Relaxed point defects in FeCoPt (Imm2)

Each is one defect in a periodic cell, named by the atoms that it adds and removes. Nearby atoms may have rearranged, and its site needn't be the most stable one. Unless it was free, the lattice is the bulk crystal's, which may come from another functional.

One Fe vacancy (Co18Fe17Pt18, net moment 94.3 μB), relaxed in r2SCAN:
53
Lattice="0 -9.2965 0 7.058 4.6482 4.4499 -2.8232 3.0988 8.8998" pbc="T T T"
Fe 0.004 -6.231 0.009
Pt 1.387 -7.851 1.529
Pt 1.4 -4.617 1.546
Pt 1.383 -1.476 1.514
Co -0.004 -6.246 3.123
Co 2.791 -6.237 3.122
Co -0.007 -3.038 3.15
Co 2.785 -3.035 3.158
Co 0.001 -0.014 3.205
Co 2.833 -0.024 3.192
Fe 1.393 -4.651 4.361
Fe 4.215 -4.646 4.357
Fe 1.414 1.548 4.445
Fe 4.251 1.577 4.425
Fe 4.25 -1.577 4.467
Fe -1.409 -1.545 4.475
Fe 1.404 -1.546 4.492
Pt 5.672 3.194 5.942
Pt -0.022 -6.165 6.003
Pt -0.024 -3.162 6.004
Pt 2.805 -3.161 5.99
Pt 5.678 -3.217 5.955
Pt -0.014 0.03 6.035
Pt 2.837 0.017 6.009
Pt 5.656 0.021 5.999
Pt 2.807 3.144 5.974
Co -1.41 -1.574 7.624
Co 1.401 -1.575 7.606
Co 4.263 -1.616 7.569
Co -1.445 1.591 7.644
Co 1.421 1.581 7.611
Co 4.27 1.623 7.586
Co 4.244 4.643 7.643
Co -1.433 -4.663 7.674
Co 1.411 -4.653 7.656
Fe 2.845 -0.005 8.798
Fe 5.641 -0.01 8.805
Fe -0.011 -3.119 8.92
Fe 2.82 -3.091 8.889
Fe 5.645 -3.094 8.895
Fe -0.011 0.028 8.86
Fe 0.002 3.092 8.891
Fe 2.833 3.094 8.891
Pt 1.416 -1.507 10.447
Pt 1.451 1.518 10.445
Pt 4.245 1.501 10.444
Pt 4.228 -1.513 10.465
Pt 1.446 4.635 10.472
Pt 4.241 4.658 10.474
Co 2.844 0.003 12.099
Co 2.831 3.072 12.081
Co 2.842 6.221 12.066
Fe 4.234 4.683 13.313
